Relaxed structures from a DFT study of interstitial H near the interface of SiO2 on Si0.75Ge0.25(001) strained to Si

They can include metastable forms and reference structures, such as a clean host or a free molecule. Learned potentials proposed many of the starting structures, and made any amorphous part.

A periodic cell (Ge20H7O69Si113, charge +1), relaxed in r2SCAN:
209
Lattice="10.8886 0 0 0 10.8886 0 0.5327 0.1803 30.2467" pbc="T T T"
O 2.819 8.147 0.107
O 8.303 2.705 0.232
Si 4.139 9.022 0.408
Si 4.403 4.103 0.613
Si 1.638 7.057 0.589
Si 1.226 1.361 0.695
Si 7.508 7.358 0.732
Si 9.165 9.117 0.73
Si 7.238 1.556 0.757
Si 9.418 3.777 0.815
H 3.589 10.275 1.278
Si 2.803 5.387 1.836
Si 5.688 2.788 2.047
Si 8.336 5.519 1.964
Si 5.644 8.116 1.96
Si 0.105 8.208 1.952
Si 8.294 10.85 2.083
Si 2.649 0.273 2.195
Si 10.884 2.632 2.2
Si 1.479 4.081 3.328
Si 4.181 6.753 3.258
Si 4.241 1.494 3.406
Si 7.001 4.163 3.401
Si 9.701 6.819 3.373
Si 1.436 9.536 3.385
Si 6.841 9.576 3.395
Si 9.589 1.276 3.533
Si 2.88 8.176 4.665
Si 8.282 8.196 4.702
Si 2.849 2.81 4.761
Si 8.3 2.765 4.791
Ge 0.129 5.428 4.771
Ge 5.531 5.452 4.752
Ge 5.503 10.916 4.808
Ge 0.101 10.837 4.87
Ge 1.532 6.844 6.14
Ge 6.94 6.85 6.15
Ge 1.511 1.404 6.174
Ge 6.926 1.421 6.193
Si 4.187 4.109 6.189
Si 9.656 4.067 6.188
Si 4.151 9.506 6.156
Si 9.588 9.479 6.203
Si 8.297 5.437 7.528
Si 5.543 8.201 7.539
Si 10.995 8.161 7.539
Si 2.838 10.879 7.546
Si 11.005 2.737 7.574
Si 5.54 2.765 7.565
Si 2.863 5.469 7.565
Si 8.285 10.895 7.562
Si 4.178 1.387 8.885
Si 9.632 1.378 8.931
Si 1.508 4.079 8.907
Si 6.944 4.093 8.91
Si 4.203 6.846 8.928
Si 9.646 6.795 8.89
Si 1.468 9.522 8.898
Si 6.91 9.543 8.908
Si 8.291 8.168 10.229
Si 2.876 2.746 10.282
Si 8.293 2.754 10.303
Ge 5.569 5.447 10.303
Ge 10.997 5.41 10.284
Si 2.844 8.212 10.287
Ge 5.519 10.917 10.282
Ge 10.99 10.868 10.309
Ge 1.53 1.378 11.692
Ge 6.887 1.423 11.713
Si 4.215 4.073 11.704
Si 9.651 4.068 11.716
Ge 1.51 6.798 11.682
Ge 6.975 6.837 11.708
Si 9.591 9.477 11.655
Si 4.16 9.575 11.696
Si 10.933 8.107 13.016
Si 5.553 8.241 13.006
Si 8.218 10.829 12.994
Si 11.034 2.723 13.06
Si 2.907 5.438 13.077
Si 8.332 5.436 13.108
Si 2.855 10.911 13.146
Si 5.534 2.788 13.171
Si 9.601 1.291 14.259
Si 1.417 9.432 14.321
Si 1.552 4.062 14.417
Si 4.267 6.889 14.379
Si 6.878 9.532 14.437
Si 6.975 4.138 14.514
Si 9.647 6.802 14.509
Si 4.184 1.424 14.569
Si 10.897 10.756 15.592
Si 8.373 2.654 15.712
Si 2.805 8.163 15.705
Ge 11.088 5.413 15.829
Ge 5.769 5.745 15.849
Si 8.275 8.226 15.808
Si 3.028 2.979 15.949
Ge 5.577 10.92 15.913
O 1.079 0.903 16.278
Si 10.079 3.615 16.994
Si 4.208 4.607 17.09
Si 1.815 6.58 17.128
Si 3.954 9.616 17.101
Si 9.422 9.762 17.107
Si 7.297 1.163 17.16
Si 0.818 2.003 17.442
O 2.323 2.626 17.448
Ge 6.942 7.185 17.498
O 3.027 5.611 17.654
O 8.368 10.908 17.656
H 3.022 10.541 17.804
O 5.015 3.981 18.356
H 9.651 3.979 18.356
O 1.109 7.228 18.441
O 9.993 8.972 18.427
O 6.796 2.01 18.46
Si 5.344 8.569 18.611
O 0.332 1.186 18.75
Si 6.318 3.411 19.114
O 7.548 4.477 19.14
O 9.596 6.417 19.178
Si 10.634 7.676 19.173
Si 8.015 6.028 19.369
O 5.943 9.859 19.454
O 4.766 7.532 19.754
Si 10.93 1.227 20.337
O 5.848 3.124 20.617
O 9.336 1.165 20.683
O 11.039 8.132 20.671
O 0.67 2.603 20.872
O 4.657 0.796 21.017
O 7.75 6.336 20.954
Si 5.646 10.413 20.954
O 0.711 10.775 20.972
O 3.259 2.971 21.237
Si 4.569 7.671 21.361
Si 4.718 2.35 21.467
O 1.592 4.968 21.614
Si 10.941 9.44 21.618
O 7.046 10.895 21.578
O 3.045 7.268 21.712
Si 8.604 0.261 21.823
Si 1.777 3.347 21.774
O 4.939 9.199 21.775
O 9.363 9.721 21.881
O 5.523 6.669 22.189
Si 7.022 6.111 22.388
Si 2.34 6.067 22.534
O 7.005 4.553 22.854
O 5.212 2.536 23.003
O 0.8 9.159 23.015
O 8.762 1.012 23.241
O 1.505 2.829 23.279
O 3.484 5.235 23.328
O 7.711 6.969 23.58
O 1.365 6.681 23.661
Si 6.219 3.509 23.821
H 1.979 3.228 24.015
Si 0.68 8.046 24.174
O 10.037 7.712 24.475
Si 8.109 1.22 24.691
O 7.219 2.571 24.679
O 5.364 4.381 24.891
Si 3.94 5.128 24.861
Si 8.592 7.206 24.909
O 7.21 10.796 25.079
O 2.777 4.219 25.548
O 4.063 6.591 25.532
O 1.361 8.594 25.518
O 9.33 1.425 25.736
O 8.707 5.803 25.732
O 7.979 8.361 25.878
O 5.464 8.848 25.95
H 2.828 10.597 26.042
Si 6.921 9.564 26.095
O 0.763 2.705 26.361
Si 4.559 7.674 26.625
Si 2.156 9.438 26.637
Si 10.164 2.241 26.842
Si 2.041 3.575 26.827
O 9.354 3.605 27.203
Si 8.958 5.181 27.201
O 3.271 8.418 27.275
O 3.104 2.615 27.58
O 5.285 4.145 27.643
O 7.012 10.227 27.587
O 1.628 4.784 27.813
O 5.4 6.841 27.752
O 1.119 9.968 27.77
O 10.167 6.025 27.912
O 5.358 1.427 27.956
O 10.373 1.211 28.089
O 7.598 5.353 28.057
Si 4.565 2.812 28.233
Si 6.014 5.445 28.308
Si 6.198 0.228 28.65
Si 0.562 5.522 28.766
Si 11.054 10.793 28.773
O 9.946 9.785 29.411
O 5.164 10.081 29.402
O 1.348 6.729 29.509
H 7.704 7.321 29.554
O 7.186 0.915 29.716
O 4.439 3.094 29.829
O 10.905 4.446 29.837
O 5.741 5.377 29.918
H 2.345 2.505 30.011
O 1.019 0.378 30.069

A periodic cell (Ge20H7O69Si113, net moment 1 μB), relaxed in r2SCAN:
209
Lattice="10.8886 0 0 0 10.8886 0 0.5327 0.1803 30.2467" pbc="T T T"
O 8.307 2.705 0.32
Si 4.388 4.092 0.631
Si 1.542 6.999 0.572
Si 1.299 1.31 0.716
Si 9.157 9.104 0.75
Si 7.215 1.548 0.753
Si 7.479 7.375 0.754
Si 9.445 3.757 0.851
Si 4.58 9.953 0.912
Si 2.779 5.382 1.835
Si 2.838 0.109 2.017
Si 8.346 5.53 1.972
Si 0.099 8.198 1.979
Si 5.643 8.194 1.984
Si 5.667 2.76 2.058
Si 8.262 10.831 2.085
Si 0.053 2.602 2.201
Si 4.184 6.776 3.224
Si 1.494 9.55 3.329
Si 4.205 1.453 3.384
Si 1.506 4.06 3.351
Si 7.002 4.149 3.385
Si 9.705 6.814 3.401
Si 9.597 1.263 3.509
Si 6.899 9.525 3.462
Si 2.882 8.172 4.65
Ge 5.532 5.456 4.723
Si 2.88 2.789 4.774
Si 8.31 2.753 4.776
Ge 0.145 5.411 4.774
Si 8.331 8.185 4.768
Ge 0.132 10.818 4.826
Ge 5.517 10.911 4.789
Ge 1.547 6.838 6.135
Si 4.164 9.501 6.142
Ge 1.514 1.39 6.162
Ge 6.936 1.41 6.182
Si 4.209 4.109 6.184
Si 9.662 4.054 6.182
Ge 6.942 6.831 6.154
Si 9.643 9.485 6.22
Si 8.303 5.422 7.527
Si 5.549 8.194 7.534
Si 2.849 10.87 7.536
Si 11.014 2.724 7.566
Si 5.559 2.761 7.559
Si 2.88 5.464 7.56
Si 0.139 8.155 7.551
Si 8.304 10.893 7.555
Si 4.19 1.382 8.873
Si 9.643 1.373 8.932
Si 1.52 4.071 8.896
Si 6.958 4.08 8.915
Si 4.213 6.842 8.929
Si 9.657 6.788 8.883
Si 1.494 9.514 8.906
Si 6.925 9.536 8.897
Si 8.302 8.161 10.223
Si 2.887 2.739 10.274
Si 8.306 2.746 10.309
Ge 5.579 5.439 10.3
Ge 11.007 5.401 10.276
Si 2.861 8.205 10.297
Ge 5.53 10.91 10.272
Ge 11.002 10.86 10.306
Ge 1.54 1.372 11.688
Ge 6.895 1.413 11.71
Si 4.223 4.066 11.7
Si 9.664 4.064 11.716
Ge 1.517 6.789 11.68
Ge 6.985 6.831 11.704
Si 9.601 9.47 11.652
Si 4.176 9.572 11.697
Si 10.939 8.098 13.014
Si 5.565 8.235 13.006
Si 8.228 10.821 12.993
Si 11.046 2.717 13.059
Si 2.914 5.429 13.074
Si 8.341 5.431 13.106
Si 2.864 10.906 13.145
Si 5.542 2.781 13.169
Si 9.61 1.286 14.258
Si 1.422 9.428 14.318
Si 1.56 4.056 14.419
Si 4.271 6.884 14.376
Si 6.887 9.526 14.437
Si 6.983 4.132 14.511
Si 9.653 6.797 14.511
Si 4.191 1.42 14.569
Si 10.903 10.749 15.591
Si 8.38 2.648 15.712
Si 2.805 8.155 15.703
Ge 11.095 5.406 15.832
Ge 5.772 5.739 15.846
Si 8.28 8.22 15.812
Ge 5.584 10.914 15.911
Si 3.034 2.974 15.951
O 1.085 0.887 16.292
Si 10.086 3.607 16.995
Si 4.212 4.603 17.09
Si 1.819 6.574 17.132
Si 3.955 9.61 17.094
Si 9.426 9.756 17.105
Si 7.302 1.157 17.158
Si 0.825 1.996 17.445
O 2.33 2.618 17.452
Ge 6.938 7.182 17.498
O 3.033 5.607 17.661
O 8.375 10.903 17.661
H 3.027 10.534 17.805
O 5.019 3.978 18.359
H 9.663 3.969 18.36
O 10.001 8.971 18.43
O 6.802 2.004 18.461
O 1.114 7.22 18.451
Si 5.336 8.563 18.61
O 0.345 1.185 18.763
Si 6.325 3.407 19.111
O 7.555 4.472 19.138
O 9.596 6.417 19.185
Si 10.636 7.673 19.177
Si 8.013 6.028 19.363
O 5.927 9.86 19.453
O 4.751 7.536 19.761
Si 10.931 1.23 20.345
O 5.858 3.122 20.617
O 9.335 1.174 20.68
O 11.036 8.133 20.677
O 0.673 2.605 20.884
O 7.737 6.335 20.948
Si 5.631 10.421 20.948
O 4.642 0.805 21.017
O 0.701 10.776 20.99
O 3.263 2.992 21.225
Si 4.559 7.679 21.368
Si 4.717 2.361 21.464
O 1.59 4.974 21.627
Si 10.921 9.439 21.624
O 7.033 10.911 21.559
O 3.035 7.279 21.729
Si 8.591 0.268 21.812
Si 1.783 3.353 21.779
O 4.927 9.21 21.777
O 9.339 9.722 21.862
O 5.518 6.683 22.196
Si 7.018 6.124 22.388
Si 2.327 6.078 22.551
O 6.995 4.569 22.864
O 5.201 2.552 23.001
O 0.752 9.161 23.036
O 8.742 1.013 23.231
O 1.529 2.822 23.281
O 3.471 5.26 23.355
O 7.729 6.995 23.555
O 1.328 6.686 23.658
Si 6.207 3.521 23.828
H 1.988 3.228 24.024
Si 0.659 8.049 24.199
O 10.028 7.719 24.556
Si 8.081 1.209 24.683
O 7.209 2.574 24.672
O 5.349 4.391 24.895
Si 3.915 5.123 24.893
Si 8.56 7.213 24.924
O 7.163 10.791 25.043
O 2.753 4.188 25.54
O 1.397 8.597 25.515
O 4.015 6.581 25.583
O 9.305 1.38 25.726
O 8.632 5.792 25.715
O 7.918 8.367 25.871
O 5.406 8.855 25.926
Si 6.864 9.579 26.085
H 2.841 10.601 26.067
O 0.722 2.69 26.35
Si 4.541 7.681 26.648
Si 2.143 9.456 26.656
Si 10.125 2.212 26.837
Si 1.998 3.56 26.826
O 9.284 3.567 27.152
Si 8.883 5.141 27.177
O 3.253 8.43 27.332
O 3.058 2.61 27.591
O 5.152 4.232 27.63
O 6.943 10.256 27.559
O 1.571 4.792 27.772
O 5.399 6.886 27.772
O 1.099 9.974 27.773
O 5.389 1.525 27.861
O 10.091 5.973 27.884
O 7.529 5.304 28.032
O 10.343 1.192 28.082
Si 4.529 2.847 28.219
Si 5.96 5.466 28.329
Si 6.218 0.347 28.622
Si 11.36 5.457 28.75
Si 11.034 10.794 28.8
H 3.216 8.318 29.23
O 9.943 9.766 29.421
O 1.175 6.664 29.538
O 5.203 10.329 29.517
O 7.305 1.073 29.561
H 7.699 7.307 29.573
O 4.45 3.087 29.82
O 10.849 4.331 29.773
O 5.721 5.373 29.933
H 2.354 2.474 30.013
O 0.997 0.391 30.077
O 3.209 8.199 30.195

A periodic cell (Ge20H7O69Si113, net moment 1 μB), relaxed in r2SCAN:
209
Lattice="10.8886 0 0 0 10.8886 0 0.5327 0.1803 30.2467" pbc="T T T"
O 2.796 8.175 0.075
O 8.345 2.724 0.275
Si 4.39 4.107 0.628
Si 1.64 7.102 0.56
Si 1.202 1.322 0.725
Si 9.121 9.102 0.745
Si 7.267 1.573 0.755
Si 7.427 7.395 0.767
Si 9.437 3.814 0.851
Si 2.819 5.438 1.828
Si 2.796 0.057 1.928
Si 0.086 8.199 1.948
Si 5.683 2.767 2.034
Si 8.305 5.546 1.978
Si 5.67 8.189 2.082
Si 8.293 10.853 2.1
Si 10.922 2.663 2.211
Si 4.225 1.388 3.291
Si 1.525 4.097 3.324
Si 4.197 6.792 3.258
Si 1.471 9.552 3.31
Si 6.992 4.15 3.391
Si 9.705 6.814 3.381
Si 9.612 1.289 3.521
Si 6.911 9.559 3.474
Si 2.867 8.185 4.649
Si 2.895 2.755 4.694
Ge 5.534 5.451 4.743
Ge 5.514 0.03 4.792
Si 8.305 2.761 4.783
Ge 0.151 5.421 4.764
Si 8.347 8.194 4.758
Ge 0.139 10.826 4.825
Ge 1.53 1.401 6.139
Ge 1.542 6.847 6.134
Ge 6.952 6.843 6.144
Si 4.157 9.507 6.137
Ge 6.929 1.419 6.184
Si 4.199 4.075 6.156
Si 9.665 4.066 6.175
Si 9.649 9.492 6.218
Si 0.133 2.729 7.55
Si 2.875 5.449 7.536
Si 8.309 5.434 7.524
Si 5.548 8.198 7.524
Si 2.851 10.882 7.53
Si 8.301 10.895 7.548
Si 5.554 2.765 7.561
Si 0.14 8.162 7.554
Si 4.189 1.386 8.875
Si 9.646 1.378 8.918
Si 1.517 4.074 8.89
Si 6.958 4.09 8.907
Si 4.212 6.833 8.908
Si 9.658 6.797 8.884
Si 1.497 9.524 8.902
Si 6.921 9.539 8.892
Si 8.299 8.167 10.221
Si 2.884 2.744 10.272
Si 8.308 2.751 10.297
Ge 5.579 5.445 10.294
Ge 11.008 5.406 10.272
Si 2.864 8.204 10.283
Ge 5.53 10.913 10.271
Ge 11.001 10.867 10.3
Si 9.599 9.478 11.647
Ge 1.537 1.378 11.685
Ge 6.896 1.42 11.704
Si 4.222 4.073 11.695
Si 9.662 4.069 11.71
Ge 1.518 6.796 11.674
Ge 6.981 6.837 11.701
Si 4.175 9.571 11.69
Si 10.939 8.106 13.008
Si 5.563 8.24 13.005
Si 8.227 10.827 12.989
Si 11.042 2.723 13.056
Si 2.914 5.436 13.071
Si 8.339 5.436 13.101
Si 2.862 10.908 13.138
Si 5.54 2.786 13.163
Si 9.607 1.292 14.256
Si 1.42 9.434 14.315
Si 1.558 4.062 14.414
Si 4.27 6.889 14.375
Si 6.885 9.532 14.434
Si 6.979 4.138 14.508
Si 9.651 6.804 14.503
Si 4.188 1.424 14.563
Si 10.899 10.755 15.589
Si 8.375 2.654 15.709
Si 2.803 8.161 15.701
Ge 11.092 5.415 15.824
Ge 5.771 5.744 15.846
Si 8.277 8.224 15.809
Si 3.03 2.979 15.947
Ge 5.581 10.921 15.908
O 1.079 0.895 16.293
Si 10.08 3.618 16.988
Si 4.209 4.608 17.087
Si 1.815 6.58 17.129
Si 3.955 9.616 17.092
Si 9.422 9.761 17.103
Si 7.299 1.164 17.158
Si 0.816 2.006 17.444
O 2.323 2.626 17.448
Ge 6.939 7.185 17.5
O 3.029 5.612 17.655
O 8.37 10.909 17.657
H 3.026 10.54 17.801
O 5.016 3.982 18.355
H 9.654 3.985 18.351
O 1.107 7.224 18.447
O 9.996 8.976 18.427
O 6.798 2.011 18.461
Si 5.336 8.571 18.608
O 11.215 1.202 18.761
Si 6.318 3.412 19.114
O 7.548 4.477 19.144
O 9.592 6.424 19.191
Si 10.633 7.68 19.178
Si 8.01 6.031 19.374
O 5.925 9.867 19.451
O 4.753 7.539 19.755
Si 10.921 1.241 20.346
O 5.844 3.126 20.617
O 9.328 1.179 20.694
O 11.037 8.146 20.674
O 0.661 2.617 20.884
O 4.642 0.807 21.019
O 7.738 6.333 20.96
Si 5.63 10.422 20.951
O 0.701 10.788 20.979
O 3.249 2.991 21.229
Si 4.556 7.679 21.362
Si 4.705 2.364 21.467
O 1.573 4.983 21.63
Si 10.932 9.451 21.624
O 7.034 10.901 21.565
O 3.031 7.277 21.715
Si 8.589 0.27 21.828
Si 1.77 3.362 21.783
O 4.923 9.209 21.773
O 9.352 9.731 21.878
O 5.512 6.68 22.189
Si 7.009 6.117 22.396
Si 2.324 6.084 22.548
O 6.983 4.561 22.866
O 5.188 2.552 23.005
O 0.787 9.176 23.023
O 8.727 1.013 23.248
O 1.511 2.831 23.285
O 3.467 5.247 23.334
O 7.702 6.98 23.578
O 1.354 6.706 23.672
Si 6.193 3.519 23.836
H 1.966 3.24 24.028
Si 0.664 8.07 24.193
O 10.019 7.736 24.476
Si 8.077 1.217 24.705
O 7.187 2.57 24.685
O 5.337 4.395 24.899
Si 3.907 5.137 24.876
Si 8.578 7.217 24.916
O 7.179 10.794 25.09
O 2.744 4.216 25.542
O 4.013 6.605 25.534
O 1.34 8.625 25.535
O 9.309 1.431 25.729
O 8.704 5.808 25.721
O 7.954 8.367 25.879
O 5.439 8.842 25.98
Si 6.894 9.566 26.123
H 2.78 10.624 26.121
O 0.748 2.688 26.374
Si 4.526 7.667 26.649
Si 2.11 9.451 26.691
Si 2.028 3.561 26.837
Si 10.14 2.236 26.85
O 9.336 3.608 27.189
Si 8.952 5.187 27.197
O 3.238 8.42 27.296
O 3.11 2.604 27.556
O 7.004 10.23 27.601
O 5.309 4.094 27.66
O 5.362 6.794 27.738
O 1.619 4.769 27.818
O 1.044 9.955 27.81
O 10.172 6.024 27.888
O 5.317 1.38 28.041
O 7.591 5.369 28.041
O 10.32 1.2 28.088
Si 4.549 2.786 28.268
Si 6.008 5.419 28.315
Si 6.241 0.221 28.721
Si 0.559 5.532 28.766
Si 10.966 10.785 28.814
H 3.046 10.584 29.166
O 9.86 9.751 29.407
O 1.348 6.743 29.483
O 7.306 1.002 29.64
H 7.638 7.326 29.591
O 5.372 10.069 29.619
O 4.368 3.118 29.847
O 10.893 4.477 29.846
H 2.265 2.403 29.944
O 5.756 5.348 29.921
O 0.827 0.389 30.162
Si 3.848 9.911 30.206

A periodic cell (Ge20H7O69Si113, charge -1), relaxed in r2SCAN:
209
Lattice="10.8886 0 0 0 10.8886 0 0.5327 0.1803 30.2467" pbc="T T T"
O 2.825 8.122 0.134
O 8.326 2.679 0.267
H 4.235 0.995 0.646
Si 1.291 1.324 0.611
Si 4.364 4.156 0.649
Si 1.637 7.09 0.629
Si 3.978 9.23 0.562
Si 7.236 1.545 0.788
Si 7.468 7.361 0.789
Si 9.153 9.091 0.775
Si 9.439 3.75 0.859
Si 3.18 0.304 1.559
Si 2.803 5.431 1.896
Si 5.662 2.78 2.045
Si 8.34 5.514 1.989
Si 0.126 8.249 2.008
Si 5.582 8.165 1.962
Si 8.287 10.839 2.118
Si 0.071 2.575 2.174
Si 1.57 9.705 3.219
Si 1.492 4.057 3.336
Si 4.187 6.79 3.301
Si 4.215 1.435 3.354
Si 6.983 4.156 3.383
Si 9.715 6.822 3.372
Si 6.838 9.541 3.418
Si 9.622 1.264 3.53
Si 2.822 8.235 4.607
Si 2.857 2.749 4.738
Si 8.294 8.184 4.715
Si 8.303 2.757 4.765
Ge 0.135 5.417 4.764
Ge 5.522 5.442 4.754
Ge 0.145 10.779 4.809
Ge 5.491 10.911 4.794
Ge 6.934 6.839 6.147
Ge 1.545 6.855 6.109
Si 4.13 9.497 6.132
Ge 1.485 1.38 6.152
Ge 6.927 1.408 6.17
Si 4.179 4.077 6.167
Si 9.649 4.062 6.174
Si 9.608 9.486 6.188
Si 5.542 2.753 7.55
Si 8.293 5.43 7.522
Si 2.858 5.457 7.538
Si 5.527 8.197 7.522
Si 10.998 8.152 7.523
Si 2.832 10.876 7.529
Si 8.286 10.885 7.545
Si 10.998 2.724 7.556
Si 4.174 1.38 8.871
Si 9.624 1.371 8.919
Si 1.502 4.072 8.887
Si 6.94 4.082 8.901
Si 4.195 6.833 8.911
Si 9.645 6.793 8.878
Si 1.468 9.513 8.885
Si 6.903 9.537 8.89
Si 8.285 8.165 10.215
Si 2.871 2.742 10.267
Si 8.288 2.746 10.296
Ge 5.563 5.44 10.29
Ge 10.993 5.403 10.27
Si 2.84 8.203 10.276
Ge 5.511 10.909 10.27
Ge 10.986 10.86 10.294
Si 9.585 9.474 11.645
Ge 1.524 1.372 11.679
Ge 6.878 1.415 11.704
Si 4.207 4.069 11.694
Si 9.646 4.065 11.706
Ge 1.503 6.793 11.673
Ge 6.968 6.833 11.696
Si 4.153 9.569 11.687
Si 10.926 8.104 13.008
Si 5.546 8.237 12.999
Si 8.213 10.824 12.988
Si 11.03 2.719 13.051
Si 2.901 5.434 13.07
Si 8.325 5.433 13.099
Si 2.847 10.907 13.139
Si 5.525 2.783 13.163
Si 9.596 1.289 14.254
Si 1.407 9.431 14.318
Si 1.545 4.059 14.412
Si 4.257 6.888 14.376
Si 6.869 9.528 14.431
Si 6.966 4.136 14.506
Si 9.638 6.801 14.502
Si 4.173 1.422 14.564
Si 10.886 10.753 15.589
Si 8.363 2.652 15.706
Si 2.793 8.16 15.706
Ge 11.081 5.413 15.824
Ge 5.759 5.742 15.847
Si 8.264 8.221 15.807
Si 3.017 2.978 15.946
Ge 5.569 10.92 15.909
O 1.066 0.888 16.301
Si 10.068 3.616 16.987
Si 4.197 4.606 17.087
Si 1.803 6.577 17.13
Si 3.948 9.613 17.099
Si 9.408 9.759 17.099
Si 7.288 1.163 17.157
Si 0.805 2.006 17.444
O 2.311 2.626 17.45
Ge 6.931 7.183 17.504
O 3.017 5.608 17.662
O 8.359 10.908 17.66
H 3.021 10.535 17.814
O 5.004 3.98 18.358
H 9.644 3.979 18.352
O 9.983 8.973 18.425
O 6.791 2.012 18.463
O 1.095 7.219 18.451
Si 5.337 8.571 18.612
O 11.209 1.207 18.767
Si 6.31 3.413 19.113
O 7.539 4.479 19.149
O 9.581 6.425 19.203
Si 10.622 7.681 19.178
Si 7.998 6.033 19.388
O 5.936 9.865 19.457
O 4.76 7.543 19.767
Si 10.919 1.248 20.351
O 5.841 3.13 20.619
O 9.327 1.193 20.701
O 11.027 8.152 20.672
O 0.666 2.621 20.888
O 4.639 0.808 21.004
O 7.737 6.321 20.98
Si 5.636 10.429 20.951
O 0.694 10.792 20.984
O 3.25 2.989 21.237
Si 4.562 7.689 21.373
Si 4.707 2.36 21.468
O 1.586 4.991 21.617
Si 10.921 9.455 21.626
O 7.032 10.924 21.571
O 3.035 7.291 21.72
Si 8.589 0.285 21.837
Si 1.774 3.371 21.786
O 4.929 9.22 21.779
O 9.341 9.739 21.874
O 5.517 6.696 22.205
Si 7.007 6.118 22.421
Si 2.328 6.092 22.545
O 6.963 4.561 22.886
O 5.197 2.529 23.003
O 0.771 9.176 23.024
O 8.745 1.026 23.255
O 1.508 2.854 23.29
O 3.473 5.262 23.332
O 7.705 6.972 23.605
O 1.337 6.704 23.654
Si 6.183 3.503 23.85
H 1.93 3.284 24.042
Si 0.659 8.068 24.195
O 10.016 7.738 24.493
Si 8.09 1.216 24.717
O 7.191 2.565 24.691
O 5.303 4.354 24.909
Si 3.898 5.142 24.881
Si 8.577 7.22 24.95
O 7.195 10.783 25.064
O 2.693 4.266 25.528
O 4.055 6.604 25.534
O 1.362 8.615 25.52
O 9.313 1.429 25.75
O 8.709 5.811 25.752
O 7.956 8.377 25.903
O 5.445 8.849 25.979
Si 6.894 9.585 26.134
H 2.82 10.592 26.114
O 0.748 2.696 26.383
Si 4.552 7.666 26.662
Si 2.138 9.427 26.688
Si 2.026 3.577 26.838
Si 10.151 2.227 26.88
O 9.343 3.601 27.21
Si 8.975 5.186 27.23
O 3.244 8.386 27.293
O 3.15 2.625 27.485
O 6.983 10.305 27.577
O 5.36 4.112 27.674
O 5.405 6.805 27.743
O 1.636 4.764 27.849
O 1.075 9.937 27.794
O 10.207 6.022 27.894
O 10.357 1.177 28.1
O 5.306 1.432 28.13
O 7.624 5.379 28.083
Si 4.536 2.841 28.29
Si 6.038 5.435 28.35
Si 6.17 0.198 28.753
Si 0.573 5.52 28.805
Si 11.008 10.752 28.823
O 9.894 9.737 29.427
O 5.237 9.941 29.419
O 1.36 6.719 29.54
H 7.708 7.326 29.599
O 7.255 0.879 29.73
H 2.061 2.472 29.773
O 4.218 3.303 29.808
O 10.866 4.451 29.842
O 5.771 5.386 29.951
O 0.946 0.31 30.131
